Relaxed structures from a DFT study of these cases:
- solid Al(C4H10NO)(tBu)2 (C4H10NO has SMILES CNCCC[O-]); molecular crystal, 8 formula units per primitive cell, hypothetical packing copied from the Ga analogue
- gaseous Al(C4H10NO)(tBu)2 (C4H10NO has SMILES CNCCC[O-]); 8 formula units per primitive cell, hypothetical packing copied from the Ga analogue

They can include metastable forms, forms that only their symmetry keeps from distorting, and reference structures, such as a clean host or a free molecule. Many lattices were held, and may come from another functional.

The crystal (AlC12H28NO), relaxed in rev-vdW-DF2 with the lattice free:
{"group": "Pbcn", "cell": {"a": 9.928, "b": 18.931, "c": 15.328}, "sites": [["Al", "8d", 0.2303, 0.3431, 0.5163], ["C", "8d", 0.0312, 0.0929, 0.0824], ["C", "8d", 0.0419, 0.371, 0.9075], ["C", "8d", 0.0659, 0.2609, 0.6379], ["C", "8d", 0.0912, 0.4305, 0.3822], ["C", "8d", 0.1473, 0.1966, 0.6099], ["C", "8d", 0.1604, 0.3096, 0.3367], ["C", "8d", 0.1693, 0.0945, 0.8527], ["C", "8d", 0.1837, 0.0881, 0.101], ["C", "8d", 0.2013, 0.374, 0.3917], ["C", "8d", 0.2031, 0.1036, 0.1987], ["C", "8d", 0.2053, 0.2871, 0.0903], ["C", "8d", 0.2284, 0.0114, 0.0847], ["H", "8d", 0.0042, 0.399, 0.6477], ["H", "8d", 0.0064, 0.0785, 0.0144], ["H", "8d", 0.0082, 0.2838, 0.9815], ["H", "8d", 0.0089, 0.1464, 0.4053], ["H", "8d", 0.0095, 0.4109, 0.0996], ["H", "8d", 0.0251, 0.056, 0.3746], ["H", "8d", 0.035, 0.245, 0.8389], ["H", "8d", 0.0551, 0.4086, 0.9614], ["H", "8d", 0.0694, 0.2829, 0.3618], ["H", "8d", 0.0835, 0.4483, 0.3132], ["H", "8d", 0.0842, 0.1318, 0.8539], ["H", "8d", 0.1003, 0.1721, 0.552], ["H", "8d", 0.1122, 0.4778, 0.4221], ["H", "8d", 0.1168, 0.289, 0.6916], ["H", "8d", 0.1367, 0.0464, 0.8873], ["H", "8d", 0.1379, 0.3257, 0.2687], ["H", "8d", 0.1414, 0.3504, 0.888], ["H", "8d", 0.1432, 0.1572, 0.6629], ["H", "8d", 0.1447, 0.0652, 0.2384], ["H", "8d", 0.1537, 0.3378, 0.0768], ["H", "8d", 0.1573, 0.2649, 0.1497], ["H", "8d", 0.1639, 0.4967, 0.5995], ["H", "8d", 0.1675, 0.1567, 0.2176], ["H", "8d", 0.1708, 0.0254, 0.6273], ["H", "8d", 0.1858, 0.0791, 0.7835], ["H", "8d", 0.1909, 0.4015, 0.7198], ["H", "8d", 0.2109, 0.0055, 0.5167], ["H", "8d", 0.241, 0.2693, 0.3345], ["N", "8d", 0.0473, 0.3121, 0.5644], ["O", "8d", 0.1874, 0.241, 0.018]]}

A free molecule (1 Al, 12 C, 28 H, 1 N and 1 O atoms), relaxed in rev-vdW-DF2:
43
pbc="F F F"
H 3.14 -2.293 0.817
H 3.028 -1.08 -0.48
H 1.953 -2.497 -0.5
H 1.472 0.598 2.546
H 2.724 0.744 1.291
H 2.866 -0.505 2.55
H 0.15 -2.776 1.321
H -0.036 -1.545 2.598
H 1.426 -2.546 2.537
H 2.13 2.049 -2.85
H 1.747 0.309 -2.828
H 2.758 1.018 -1.543
H 1.21 3.602 -1.141
H 1.692 2.585 0.239
H -0.005 3.092 0.043
H -1.455 2.135 -1.82
H -0.767 0.977 -2.987
H -0.247 2.688 -2.991
H -1.506 -2.977 -0.509
H -2.05 -2.582 -2.156
H -3.225 -0.561 -1.329
H -3.78 -2.019 -0.484
H -2.42 1.489 2.299
H -0.755 1.949 1.804
H -1.038 0.411 2.659
H -2.176 -1.455 1.428
H -3.53 -0.318 1.21
H -2.008 1.084 -0.046
O -0.611 -1.322 -1.405
C 2.429 -1.751 0.158
C 2.145 0.02 1.888
C 0.687 -2.01 1.905
C 1.879 1.196 -2.185
C 0.893 2.75 -0.503
C -0.522 1.833 -2.339
C -1.737 -2.13 -1.195
C -2.916 -1.344 -0.612
C -1.454 1.112 1.925
C -2.608 -0.708 0.74
C 1.393 -0.983 1.003
C 0.617 1.505 -1.359
N -1.62 0.41 0.63
Al 0.128 -0.154 -0.327

A free molecule (1 Al, 12 C, 28 H, 1 N and 1 O atoms), relaxed in rev-vdW-DF2:
43
pbc="F F F"
H 3.419 -1.667 1.044
H 3.185 -0.233 0.015
H 2.546 -1.814 -0.505
H 0.811 0.246 2.935
H 2.112 1.014 1.999
H 2.447 -0.439 2.97
H 0.615 -2.917 0.836
H -0.085 -2.075 2.245
H 1.58 -2.688 2.314
H 1.719 2.343 -2.906
H 1.081 0.68 -3.051
H 2.487 1.009 -2.012
H 2.204 2.362 0.144
H 0.608 2.966 0.641
H 1.422 3.666 -0.778
H -1.416 2.635 -0.931
H -1.263 1.594 -2.385
H -0.5 3.199 -2.334
H -0.962 -3.087 -0.889
H -1.401 -2.642 -2.555
H -2.982 -0.925 -1.729
H -3.354 -2.518 -1.04
H -1.418 0.12 2.519
H -2.892 1.006 2.02
H -1.265 1.722 1.75
H -2.071 -1.849 1.067
H -3.561 -0.92 0.767
H -2.15 0.773 -0.262
O -0.276 -1.238 -1.563
C 2.697 -1.158 0.37
C 1.696 0.042 2.309
C 0.836 -2.203 1.647
C 1.513 1.408 -2.344
C 1.232 2.715 -0.236
C -0.723 2.297 -1.726
C -1.265 -2.232 -1.535
C -2.611 -1.702 -1.033
C -1.843 0.787 1.759
C -2.546 -1.129 0.38
C 1.377 -0.867 1.113
C 0.568 1.685 -1.159
N -1.745 0.132 0.435
Al 0.172 -0.097 -0.307
